Relaxed crystal structures

CoRuAl2 (P4/mmm), relaxed in r2SCAN:
{"group": "P4/mmm", "cell": {"a": 4.1, "c": 2.953}, "sites": [["Ru", "1a", 0, 0, 0], ["Co", "1c", 0.5, 0.5, 0], ["Al", "2e", 0, 0.5, 0.5]]}

CoOsAl2 (P4/mmm), relaxed in r2SCAN:
{"group": "P4/mmm", "cell": {"a": 4.117, "c": 2.981}, "sites": [["Os", "1a", 0, 0, 0], ["Co", "1c", 0.5, 0.5, 0], ["Al", "2e", 0, 0.5, 0.5]]}

FeIrAl2 (P4/mmm), relaxed in r2SCAN:
{"group": "P4/mmm", "cell": {"a": 4.268, "c": 2.863}, "sites": [["Fe", "1a", 0, 0, 0], ["Ir", "1c", 0.5, 0.5, 0], ["Al", "2e", 0, 0.5, 0.5]]}
